Relaxed structures from a DFT study of Si on Ga's site at the threading screw (c-type) dislocation in GaN (P63mc)

They can include metastable forms and reference structures, such as a clean host or a free molecule. Learned potentials proposed many of the starting structures, and made any amorphous part.

The defect in the dipole's cell (Ga335N336Si, net moment 1 μB), relaxed in r2SCAN:
672
Lattice="17.5781 -19.2567 2.5678 20.6375 19.2567 -2.5087 0 0 10.3674" pbc="T T T"
N 15.381 13.298 -1.406
N 16.967 10.532 -1.346
N 23.313 10.565 -1.3
N 24.897 13.33 -1.29
N 20.141 10.549 -1.246
N 18.551 13.307 -1.199
N 21.724 13.323 -1.164
N 20.121 16.08 -0.957
N 23.295 16.093 -0.994
Ga 13.749 8.698 -0.923
Ga 26.511 8.741 -0.873
Ga 15.346 11.452 -0.81
Ga 15.343 5.949 -0.661
Ga 24.901 5.999 -0.66
Ga 16.94 8.702 -0.688
Ga 23.323 8.733 -0.661
Ga 24.923 11.481 -0.727
Ga 20.133 8.716 -0.598
Ga 18.537 11.456 -0.625
Ga 21.73 11.471 -0.598
Ga 16.937 14.203 -0.586
Ga 18.539 5.962 -0.509
Ga 21.727 5.978 -0.507
Ga 20.128 14.211 -0.467
Ga 23.321 14.223 -0.511
N 4.25 3.241 -0.253
Ga 16.955 3.212 -0.328
Ga 20.148 3.224 -0.276
Ga 23.334 3.244 -0.341
Ga 18.519 16.952 -0.255
Ga 21.705 16.964 -0.23
Ga 12.199 0.461 0.02
Ga 15.387 0.466 -0.008
Ga 18.571 0.47 0.005
Ga 21.745 0.483 0.015
Ga 24.892 0.521 -0.005
N 7.495 3.231 0.057
N 32.901 3.237 0.06
N 9.264 0.388 0.234
Ga 2.634 2.288 0.229
Ga 23.387 -2.26 0.382
Ga 31.267 2.216 0.357
Ga 34.496 2.245 0.387
Ga 5.827 2.287 0.352
N 28.253 -3.169 0.47
Ga 13.827 -2.284 0.482
N 9.051 5.95 0.499
N 31.229 5.967 0.499
Ga 26.57 -2.239 0.614
N 29.551 3.279 0.621
N 10.619 8.704 0.691
Ga 24.983 -5.014 0.779
N 8.949 -3.146 0.778
N 10.739 3.214 0.806
N 29.654 8.732 0.755
N 7.431 -5.924 0.924
Ga 12.244 -5.024 0.911
Ga 10.635 -2.243 0.939
Ga 9.05 2.386 0.871
Ga 7.392 5.032 0.87
Ga 32.882 5.023 0.873
N 12.221 5.944 0.968
N 28.058 5.98 0.972
N 13.792 8.696 1.033
Ga 10.649 -7.77 1.15
Ga 26.568 -7.781 1.074
N 31.38 -3.168 1.12
Ga 8.985 7.779 1.146
N 26.483 8.737 1.083
N 15.391 11.438 1.143
Ga 28.154 -5 1.177
N 24.899 11.498 1.228
N 5.815 -3.163 1.316
N 15.372 5.919 1.296
N 24.9 5.959 1.294
N 16.964 8.685 1.267
N 23.312 8.722 1.293
N 18.555 11.458 1.328
Ga 29.74 -7.789 1.437
Ga 9.064 -4.983 1.367
N 13.801 3.136 1.436
N 26.504 3.181 1.355
Ga 10.582 5.024 1.388
Ga 29.716 5.049 1.365
N 18.552 5.931 1.446
N 21.73 5.947 1.447
N 20.139 8.704 1.356
N 21.726 11.479 1.356
N 16.982 14.212 1.366
N 23.31 14.253 1.444
Ga 7.476 -7.766 1.507
N 34.527 -3.18 1.498
Ga 29.734 -2.215 1.51
Ga 12.162 7.786 1.532
N 20.14 14.234 1.486
N 16.975 3.164 1.63
N 23.34 3.184 1.617
Ga 28.11 7.816 1.576
Ga 13.756 10.535 1.638
Ga 31.33 -5.035 1.665
N 7.164 -0.371 1.663
N 28.253 0.388 1.717
N 20.158 3.178 1.68
Ga 26.521 10.572 1.727
N 18.552 16.989 1.698
N 21.715 17.001 1.724
Ga 5.877 -5.029 1.787
N 1.026 -0.411 1.849
N 4.165 -0.39 1.804
N 32.897 -0.389 1.801
Ga 26.526 5.065 1.843
Ga 15.346 7.781 1.835
Ga 15.37 13.255 1.826
Ga 7.397 -2.252 1.89
N 36.073 -0.418 1.905
N 15.416 0.394 1.948
Ga 28.145 2.326 1.877
Ga 13.751 5.026 1.865
Ga 24.927 7.815 1.861
Ga 16.95 10.525 1.885
Ga 23.333 10.562 1.93
Ga 24.929 13.321 1.939
N 29.538 -0.284 2.02
N 12.252 0.289 1.975
N 18.592 0.418 1.961
N 21.779 0.426 1.973
N 24.983 0.42 1.958
Ga 18.543 7.789 1.995
Ga 21.737 7.805 2.004
Ga 20.141 10.544 1.985
Ga 18.546 13.281 2.031
Ga 32.908 -2.297 2.119
Ga 12.23 2.219 2.053
Ga 16.949 5.04 2.096
Ga 23.336 5.061 2.092
Ga 21.734 13.302 2.066
N 18.615 -16.022 2.248
Ga 4.249 -2.279 2.187
N 2.619 2.352 2.186
Ga 20.144 5.05 2.164
Ga 23.322 16.058 2.234
N 15.415 -16.031 2.301
N 17.018 -2.338 2.279
N 20.211 -2.325 2.261
N 23.416 -2.319 2.341
Ga 8.806 0.345 2.308
Ga 15.382 2.287 2.316
Ga 24.946 2.319 2.291
N 34.457 2.325 2.344
N 5.805 2.381 2.301
Ga 20.129 16.041 2.272
N 13.838 -2.362 2.434
Ga 18.566 2.299 2.397
Ga 21.756 2.31 2.397
N 16.998 -13.291 2.505
N 20.209 -13.284 2.51
N 18.614 -5.071 2.485
N 21.813 -5.061 2.532
Ga 31.366 0.563 2.531
N 18.605 -10.55 2.607
N 17.01 -7.814 2.632
N 20.212 -7.807 2.616
N 15.419 -5.082 2.586
N 26.65 -2.331 2.589
Ga 2.6 0.462 2.586
Ga 5.717 0.475 2.583
N 31.193 2.444 2.571
N 13.79 -13.285 2.657
N 23.423 -13.288 2.689
N 15.401 -10.552 2.688
N 21.814 -10.545 2.682
N 25.012 -5.045 2.735
Ga 17.008 -0.454 2.7
Ga 20.186 -0.445 2.703
Ga 23.375 -0.43 2.731
Ga 34.48 0.426 2.67
Ga 37.654 0.449 2.659
Ga 17.024 -16.977 2.796
N 13.811 -7.818 2.8
N 23.414 -7.798 2.752
Ga 13.847 -0.46 2.752
Ga 26.58 -0.421 2.756
N 8.964 2.271 2.827
N 7.421 5.061 2.824
N 32.845 5.084 2.821
N 12.196 -10.539 2.92
N 25.015 -10.55 2.913
N 12.233 -5.092 2.864
N 10.681 -2.422 2.899
N 26.602 -7.797 3.031
Ga 18.618 -3.202 2.978
Ga 21.806 -3.188 3.013
Ga 4.2 3.213 2.974
Ga 15.414 -14.234 3.125
Ga 18.605 -14.223 3.059
Ga 21.791 -14.22 3.145
N 10.609 -7.772 3.107
N 28.201 -5.062 3.136
Ga 15.445 -3.211 3.067
Ga 10.717 -0.535 3.107
N 9.031 7.768 3.104
Ga 17.013 -11.475 3.239
Ga 20.2 -11.466 3.239
Ga 17.028 -5.962 3.205
Ga 20.21 -5.952 3.181
Ga 25.006 -3.163 3.185
Ga 32.856 3.182 3.16
Ga 15.43 -8.722 3.345
Ga 18.613 -8.714 3.257
Ga 21.798 -8.706 3.321
Ga 23.393 -5.94 3.307
N 9.011 -4.991 3.328
Ga 7.376 3.18 3.27
N 29.64 5.03 3.314
Ga 13.828 -11.472 3.395
Ga 23.383 -11.467 3.4
N 29.785 -7.8 3.393
Ga 13.854 -5.976 3.386
Ga 12.303 -3.241 3.366
N 29.924 -2.49 3.45
N 10.627 4.972 3.35
Ga 24.975 -8.71 3.534
N 7.433 -7.753 3.464
N 12.204 7.753 3.49
N 28.071 7.793 3.531
Ga 12.239 -8.706 3.578
Ga 26.559 -5.95 3.6
N 31.416 -5.091 3.615
N 13.791 10.528 3.594
Ga 10.651 -11.464 3.699
Ga 10.656 -5.933 3.732
N 5.846 -4.98 3.745
Ga 28.195 -3.234 3.702
Ga 8.979 5.926 3.724
Ga 31.296 5.944 3.726
N 26.489 10.564 3.682
N 7.43 -2.171 3.849
N 27.996 2.284 3.834
N 13.796 4.985 3.823
N 26.469 5.049 3.795
N 15.377 7.763 3.791
N 24.897 7.805 3.814
N 16.967 10.533 3.838
N 15.379 13.3 3.779
Ga 9.064 -8.692 3.913
Ga 28.15 -8.713 3.863
Ga 29.696 3.2 3.91
N 18.554 7.778 3.948
Ga 10.572 8.7 3.918
N 20.141 10.549 3.938
N 23.314 10.562 3.884
N 24.897 13.328 3.894
Ga 29.75 -5.969 4.021
Ga 9.08 -3.164 3.983
N 12.243 2.177 3.998
Ga 10.565 3.138 3.998
N 23.31 5.04 4.044
N 21.727 7.794 3.957
Ga 29.705 8.721 3.982
N 18.55 13.308 3.985
N 21.723 13.323 4.02
N 32.999 -2.296 4.064
N 4.256 -2.232 4.142
Ga 29.74 -0.696 4.06
N 16.968 5.011 4.05
N 20.142 5.026 4.117
Ga 7.479 -5.928 4.152
N 24.888 2.288 4.242
Ga 12.154 5.932 4.195
Ga 28.12 5.967 4.193
N 20.115 16.085 4.228
N 23.292 16.094 4.191
N 15.385 2.246 4.27
Ga 13.75 8.699 4.261
Ga 26.523 8.728 4.311
Ga 31.39 -3.306 4.371
N 18.563 2.265 4.351
N 21.736 2.277 4.352
Ga 15.346 11.454 4.374
Ga 5.896 -3.174 4.541
N 31.359 0.325 4.462
N 2.644 0.502 4.539
N 5.848 0.536 4.516
Ga 15.344 5.949 4.523
Ga 24.924 5.99 4.52
Ga 16.941 8.702 4.496
Ga 23.329 8.729 4.523
Ga 24.925 11.477 4.457
N 34.498 0.47 4.622
N 37.673 0.489 4.613
Ga 26.519 3.26 4.588
Ga 20.135 8.716 4.586
Ga 18.537 11.457 4.559
Ga 21.731 11.471 4.586
Ga 16.936 14.207 4.596
Ga 34.532 -3.244 4.726
N 13.778 -0.509 4.709
N 16.98 -0.491 4.655
N 20.164 -0.481 4.657
N 23.323 -0.475 4.683
N 26.416 -0.47 4.712
Ga 13.744 3.199 4.659
Ga 18.541 5.963 4.675
Ga 21.734 5.978 4.676
Ga 20.126 14.214 4.716
Ga 23.321 14.223 4.673
N 17.006 -16.919 4.756
Ga 23.332 3.245 4.846
N 18.603 -3.227 4.933
Ga 7.505 -0.402 4.902
Ga 28.031 0.512 4.934
N 4.245 3.24 4.932
Ga 16.955 3.212 4.856
Ga 20.147 3.224 4.908
Ga 18.511 16.962 4.927
N 18.602 -14.176 5.014
N 15.395 -3.233 5.024
N 21.81 -3.22 4.97
Ga 32.916 -0.552 5.049
Ga 4.256 -0.448 5.038
Ga 21.702 16.966 4.953
N 15.401 -14.188 5.083
N 21.8 -14.166 5.099
N 20.215 -5.963 5.136
N 25.023 -3.211 5.146
Ga 1.055 -0.461 5.077
Ga 36.086 -0.478 5.135
N 10.465 -0.406 5.088
N 32.801 3.185 5.136
N 17.004 -11.446 5.193
N 20.208 -11.438 5.193
N 18.61 -8.705 5.211
N 17.007 -5.968 5.159
Ga 12.198 0.461 5.204
Ga 15.386 0.466 5.176
Ga 18.571 0.47 5.189
Ga 21.743 0.484 5.199
Ga 24.889 0.517 5.177
N 7.493 3.23 5.241
N 15.404 -8.708 5.3
N 21.816 -8.703 5.275
N 13.797 -5.965 5.343
N 23.424 -5.96 5.265
N 12.168 -3.207 5.33
N 13.803 -11.448 5.351
N 23.411 -11.447 5.355
N 9.263 0.388 5.418
Ga 2.628 2.288 5.414
Ga 15.413 -16.071 5.537
Ga 18.599 -16.053 5.478
N 12.198 -8.705 5.535
N 25.018 -8.714 5.491
Ga 17.009 -2.285 5.508
Ga 20.198 -2.278 5.489
Ga 5.825 2.287 5.536
N 26.624 -5.952 5.56
Ga 23.387 -2.261 5.565
Ga 31.35 1.968 5.625
Ga 34.44 2.253 5.553
Ga 17.007 -13.308 5.732
Ga 20.191 -13.297 5.739
N 10.606 -11.466 5.656
N 10.592 -5.936 5.691
Ga 18.612 -5.036 5.715
N 28.256 -3.159 5.661
Ga 13.826 -2.284 5.666
N 31.221 5.949 5.688
N 9.051 5.95 5.683
Ga 18.605 -10.547 5.837
N 28.199 -8.726 5.82
Ga 20.205 -7.788 5.846
Ga 15.427 -5.04 5.816
Ga 21.8 -5.028 5.761
Ga 26.569 -2.234 5.796
Ga 13.832 -13.309 5.891
Ga 23.375 -13.301 5.915
Ga 15.422 -10.551 5.918
Ga 21.792 -10.542 5.911
N 9.02 -8.701 5.87
Ga 17.018 -7.794 5.862
N 29.741 3.116 5.901
N 10.619 8.705 5.874
N 29.658 8.725 5.937
Ga 13.833 -7.794 6.03
Ga 23.392 -7.784 5.981
N 29.792 -5.952 5.978
Ga 24.983 -5.014 5.963
N 8.948 -3.146 5.962
N 10.738 3.213 5.989
Ga 32.856 4.975 6.024
Ga 24.979 -10.552 6.141
Ga 12.239 -10.548 6.148
N 7.431 -5.926 6.108
Ga 12.244 -5.024 6.095
Ga 10.635 -2.244 6.123
Ga 9.049 2.386 6.054
Ga 7.391 5.032 6.054
N 12.221 5.944 6.152
N 28.104 5.927 6.153
N 13.792 8.696 6.217
Ga 10.651 -7.771 6.333
Ga 26.57 -7.779 6.258
N 31.377 -3.161 6.305
Ga 8.985 7.78 6.33
N 26.495 8.719 6.266
N 15.391 11.439 6.327
Ga 28.157 -4.992 6.361
N 24.904 11.491 6.411
N 5.814 -3.164 6.5
N 26.535 3.171 6.541
Ga 29.746 4.951 6.542
N 15.372 5.919 6.48
N 24.914 5.953 6.474
N 16.964 8.685 6.45
N 20.141 8.702 6.539
N 23.317 8.718 6.477
N 18.557 11.457 6.512
N 21.728 11.477 6.539
N 16.984 14.21 6.549
Ga 29.74 -7.788 6.62
Ga 9.064 -4.984 6.551
N 13.802 3.136 6.62
Ga 10.581 5.024 6.572
N 18.554 5.931 6.629
N 21.735 5.945 6.631
N 23.313 14.25 6.627
Ga 7.479 -7.77 6.691
N 34.522 -3.177 6.681
Ga 29.749 -2.178 6.699
Ga 12.162 7.786 6.715
Ga 28.125 7.786 6.745
N 20.142 14.232 6.669
Ga 31.328 -5.029 6.849
N 7.162 -0.371 6.847
N 16.975 3.164 6.814
N 23.347 3.184 6.803
Ga 13.756 10.536 6.822
N 28.227 0.39 6.92
N 20.16 3.178 6.864
Ga 26.526 10.561 6.907
N 18.558 16.988 6.88
N 21.719 17 6.907
Ga 5.877 -5.03 6.971
N 1.018 -0.407 7.033
N 4.162 -0.389 6.988
N 32.862 -0.381 7.017
Ga 28.215 2.33 7.029
Ga 13.751 5.027 7.049
Ga 26.538 5.051 7.022
Ga 15.346 7.781 7.018
Ga 24.933 7.809 7.043
Ga 15.37 13.256 7.009
Ga 7.396 -2.252 7.074
N 36.058 -0.402 7.093
N 15.415 0.393 7.132
N 18.591 0.417 7.145
N 24.978 0.418 7.14
Ga 16.95 10.525 7.068
Ga 23.335 10.559 7.113
Ga 24.931 13.316 7.121
N 29.524 -0.236 7.227
N 12.252 0.289 7.159
N 21.778 0.426 7.156
Ga 12.231 2.218 7.237
Ga 18.544 7.789 7.179
Ga 21.739 7.803 7.188
Ga 20.142 10.543 7.169
Ga 18.548 13.279 7.214
Ga 21.736 13.3 7.249
Ga 32.903 -2.283 7.311
Ga 16.95 5.04 7.279
Ga 20.147 5.05 7.347
Ga 23.343 5.06 7.274
N 18.604 -16.025 7.435
Ga 4.248 -2.278 7.37
N 20.211 -2.326 7.445
N 2.608 2.353 7.37
Ga 23.325 16.056 7.417
N 15.389 -16.038 7.497
N 17.018 -2.338 7.463
N 23.415 -2.319 7.525
Ga 8.805 0.344 7.492
Ga 15.383 2.287 7.5
Ga 24.962 2.318 7.463
N 5.8 2.381 7.485
N 34.345 2.368 7.533
Ga 20.133 16.038 7.454
N 13.838 -2.363 7.618
Ga 18.568 2.299 7.58
Ga 21.76 2.31 7.581
N 16.991 -13.295 7.689
N 20.206 -13.286 7.694
N 18.614 -5.072 7.669
N 21.813 -5.062 7.716
N 13.775 -13.308 7.848
N 18.603 -10.552 7.791
N 17.007 -7.817 7.816
N 20.211 -7.808 7.8
N 15.418 -5.083 7.77
N 26.648 -2.33 7.776
Ga 34.445 0.446 7.84
Ga 2.596 0.463 7.77
Ga 5.715 0.475 7.767
Ga 37.645 0.453 7.845
Ga 31.295 0.79 7.777
N 23.422 -13.289 7.873
N 15.395 -10.561 7.873
N 21.813 -10.546 7.866
N 23.414 -7.798 7.936
N 25.012 -5.046 7.919
Ga 13.847 -0.46 7.936
Ga 17.007 -0.454 7.883
Ga 20.186 -0.445 7.886
Ga 23.375 -0.429 7.914
Ga 26.578 -0.419 7.932
Ga 17.008 -16.98 7.985
N 13.809 -7.821 7.984
N 12.233 -5.093 8.047
N 8.962 2.271 8.01
N 7.42 5.061 8.008
N 32.807 5.105 7.988
N 12.192 -10.547 8.105
N 25.015 -10.549 8.097
N 10.681 -2.422 8.083
Ga 18.6 -14.224 8.243
N 26.603 -7.795 8.215
Ga 18.618 -3.202 8.161
Ga 21.805 -3.189 8.197
Ga 4.194 3.212 8.157
Ga 15.408 -14.238 8.314
Ga 21.789 -14.22 8.329
N 10.609 -7.775 8.29
N 28.204 -5.056 8.32
Ga 15.445 -3.212 8.251
Ga 10.717 -0.535 8.29
N 9.03 7.768 8.288
Ga 17.01 -11.478 8.423
Ga 20.198 -11.467 8.423
Ga 18.612 -8.716 8.441
Ga 17.027 -5.964 8.388
Ga 20.21 -5.952 8.365
Ga 25.005 -3.163 8.367
Ga 15.427 -8.727 8.529
Ga 21.797 -8.707 8.505
Ga 23.394 -5.94 8.491
N 9.012 -4.993 8.511
Ga 12.303 -3.242 8.55
Ga 7.374 3.18 8.453
Ga 32.78 3.267 8.483
N 10.626 4.971 8.534
Ga 13.819 -11.484 8.578
Ga 23.383 -11.467 8.584
N 7.435 -7.758 8.648
N 29.785 -7.798 8.577
Ga 13.853 -5.978 8.571
N 29.928 -2.464 8.641
N 30.928 2.645 8.565
N 29.54 4.991 8.567
Ga 24.976 -8.709 8.717
N 12.204 7.752 8.674
N 28.057 7.809 8.703
Ga 12.237 -8.712 8.762
Ga 26.562 -5.947 8.782
N 31.415 -5.085 8.798
N 13.791 10.527 8.778
Ga 10.648 -11.482 8.882
Ga 10.656 -5.936 8.915
N 5.847 -4.982 8.929
Ga 28.2 -3.224 8.877
Ga 8.977 5.926 8.907
Ga 31.252 5.941 8.917
N 26.486 10.57 8.863
Ga 28.151 -8.712 9.046
N 7.431 -2.172 9.032
N 28.069 2.425 8.981
N 13.796 4.985 9.007
N 26.435 5.061 8.977
N 15.377 7.762 8.974
N 24.891 7.81 8.997
Ga 9.064 -8.698 9.096
N 18.553 7.777 9.132
N 21.725 7.794 9.141
Ga 10.572 8.7 9.101
Ga 29.751 -5.967 9.204
Ga 9.081 -3.166 9.166
Ga 29.788 -0.665 9.249
N 12.242 2.177 9.181
Ga 10.565 3.138 9.182
Si 29.516 3.348 9.233
N 16.967 5.01 9.234
N 23.299 5.039 9.227
Ga 29.693 8.727 9.167
Ga 7.479 -5.931 9.335
N 33.01 -2.3 9.253
N 4.258 -2.233 9.326
N 20.139 5.025 9.3
N 24.897 2.287 9.418
Ga 12.153 5.931 9.379
Ga 28.052 6.012 9.394
N 15.385 2.246 9.454
N 18.564 2.264 9.535
N 21.738 2.276 9.535
Ga 31.395 -3.3 9.554
Ga 5.898 -3.176 9.724
N 31.384 0.356 9.731
N 2.649 0.501 9.722
N 5.851 0.536 9.699
N 16.981 -0.491 9.838
N 20.165 -0.481 9.841
N 34.524 0.482 9.794
N 37.685 0.49 9.798
Ga 13.744 3.199 9.842
Ga 26.503 3.278 9.767
N 16.975 -16.914 9.943
Ga 34.54 -3.249 9.909
N 13.779 -0.509 9.893
N 23.328 -0.472 9.867
N 26.427 -0.453 9.89
N 18.603 -3.227 10.117
Ga 7.507 -0.403 10.085
Ga 28.052 0.494 10.126
N 18.594 -14.176 10.198
N 15.395 -3.234 10.208
N 21.811 -3.219 10.154
Ga 32.943 -0.545 10.203
Ga 4.26 -0.449 10.221
N 15.384 -14.183 10.269
N 21.796 -14.166 10.283
N 17.007 -5.969 10.343
N 20.215 -5.963 10.32
N 25.024 -3.208 10.329
Ga 1.062 -0.463 10.261
Ga 36.098 -0.481 10.312
N 10.466 -0.406 10.271
N 16.999 -11.447 10.377
N 20.205 -11.439 10.376
N 18.609 -8.705 10.394
N 23.424 -5.959 10.448
N 13.794 -11.443 10.532
N 23.41 -11.448 10.538
N 15.402 -8.708 10.483
N 21.816 -8.703 10.459
N 13.796 -5.967 10.527
N 12.169 -3.207 10.513
Ga 15.367 -16.067 10.715
Ga 18.583 -16.052 10.66
N 12.193 -8.71 10.719
N 25.017 -8.715 10.674
N 26.623 -5.954 10.742
Ga 17.009 -2.285 10.691
Ga 20.198 -2.278 10.673
N 10.583 -11.475 10.841
Ga 16.998 -13.309 10.918
Ga 20.187 -13.298 10.922
N 10.591 -5.936 10.875
Ga 18.612 -5.036 10.898
Ga 21.8 -5.027 10.945
Ga 18.602 -10.548 11.02
N 28.198 -8.726 11.004
Ga 17.017 -7.794 11.046
Ga 20.204 -7.788 11.029
Ga 15.426 -5.041 11
Ga 13.814 -13.301 11.068
Ga 23.373 -13.302 11.099
Ga 15.418 -10.551 11.101
Ga 21.791 -10.543 11.095
N 9.018 -8.698 11.053
Ga 13.83 -7.796 11.213
Ga 23.391 -7.784 11.165
N 29.793 -5.954 11.162
Ga 12.227 -10.554 11.331
Ga 24.978 -10.552 11.324
